Computed properties of ZnCd2F2Br4 (I4/mmm)

ZnCd2F2Br4 was modelled from Cd3F2Br4 (I4/mmm; itself a randomly generated crystal) by replacing 33.3% of the Cd by Zn in an ordered pattern.

Method
PBEsol: plane-wave DFT (VASP), gave the structure
HSE06: hybrid DFT (VASP), at the PBEsol geometry
PET-MAD-S 1.6: machine-learned potential, relaxed for itself
r2SCAN: meta-GGA DFT (VASP), at the PBEsol geometry

Computing times, on virtual CPUs of a shared Intel Xeon server
Method | k-points | One run
PBEsol (VASP) | 5×5×5 | 4.4 min on 1 CPU
r2SCAN (VASP) | 5×5×5 | 9.7 min on 2 CPUs
HSE06 (VASP) | 3×3×3 | 2.5 min on 16 CPUs
PET-MAD-S 1.6 | n/a | under 1 s on 1 CPU
One run is the wall time to compute the 9-atom cell from scratch, at fixed geometry with those k-points, plus any analysis of its bands, orbitals and charges, which differs between methods.

The formation energy's elemental references include the Br2 molecule.

Structure
The crystal is tetragonal, I4/mmm (No. 139), with a = 7.870 Å, c = 8.526 Å. Its sites are F 4d (0, 1/2, 1/4); Br 8h (0.277, 0.277, 0); Zn 2b (0, 0, 1/2); Cd 4c (0, 1/2, 0). Zn has 4 Br at 2.48 Å; Cd has 4 Br at 2.80 and 2 F at 2.13 Å.

Properties
Property | Method and value
Band gap (eV) | PBEsol gives 1.73, HSE06 gives 3.22, r2SCAN gives 2.58
Formation energy (eV/atom) | PBEsol gives −1.220, PET-MAD-S 1.6 gives −1.423
Volume per atom (Å³) | PBEsol gives 29.34, PET-MAD-S 1.6 gives 29.82
Mean static permittivity | PBEsol gives 15.9
Bulk modulus (GPa) | PET-MAD-S 1.6 gives 32
Harmonic-mean electron mass (m_e) | PBEsol gives 0.261
Mean electronic permittivity | PBEsol gives 3.29

In PBEsol the gap is direct; the valence edge is mainly Br p; the conduction edge is mainly Cd s.

Stability
At 0 K, PBEsol finds it unstable, with imaginary vibration at the zone centre (down to 29i cm⁻¹).